Relaxed point defects in NbWS4 (P-6m2)

Each is one defect in a periodic cell, named by the atoms that it adds and removes. Nearby atoms may have rearranged, and its site needn't be the most stable one. Unless it was free, the lattice is the bulk crystal's, which may come from another functional.

One S vacancy (Nb12S47W12, net moment 1.2 μB), relaxed in r2SCAN:
71
Lattice="-9.7907 0 0 0 5.6545 12.8504 0 22.618 25.7008" pbc="T T T"
S -4.916 0.945 1.577
S -1.611 0.945 1.577
W -6.527 3.771 6.428
W -3.264 3.77 6.427
W 0 3.771 6.428
S -8.159 4.716 7.958
S -4.895 4.714 7.958
S -1.632 4.714 7.958
S -4.851 6.599 11.21
S -1.676 6.599 11.21
S -6.51 9.458 11.211
S -3.264 9.451 11.249
S -0.017 9.458 11.211
S -8.159 6.594 11.681
Nb -6.337 7.638 12.776
Nb -3.264 7.593 12.842
Nb -0.19 7.638 12.776
Nb -8.159 10.341 12.829
Nb -4.883 10.335 12.857
Nb -1.644 10.335 12.857
S -9.764 9.391 14.43
S -6.553 9.391 14.43
S -8.159 12.214 14.44
S -4.903 12.251 14.426
S -1.625 12.251 14.426
S -3.264 9.435 14.454
S -8.159 10.367 17.746
S -4.895 10.367 17.746
S -1.632 10.367 17.746
S -6.526 13.195 17.745
S -3.264 13.194 17.743
S -0.001 13.195 17.745
W -8.159 12.253 19.274
W -4.895 12.252 19.276
W -1.632 12.252 19.276
W -6.526 15.08 19.277
W -3.264 15.079 19.275
W -0.001 15.08 19.277
S -6.528 13.194 20.808
S -3.264 13.195 20.806
S 0.001 13.194 20.808
S -8.159 16.021 20.809
S -4.894 16.022 20.808
S -1.633 16.022 20.808
S -8.159 17.887 24.112
S -4.896 17.91 24.15
S -1.631 17.91 24.15
S -6.51 20.697 24.074
S -3.264 20.732 24.124
S -0.018 20.697 24.074
Nb -9.753 18.843 25.711
Nb -6.565 18.843 25.711
Nb -3.264 18.857 25.716
Nb -8.159 21.46 25.658
Nb -4.914 21.687 25.683
Nb -1.613 21.687 25.683
S -9.787 20.756 27.296
S -6.531 20.756 27.296
S -3.264 20.758 27.271
S -8.159 21.678 30.599
S -4.896 21.677 30.595
S -1.632 21.677 30.595
S -6.527 24.504 30.599
S -3.264 24.504 30.596
S 0 24.504 30.599
W -8.159 23.562 32.132
W -4.895 23.561 32.128
W -1.633 23.561 32.128
S -6.526 24.504 33.661
S -3.264 24.503 33.66
S -0.001 24.504 33.661
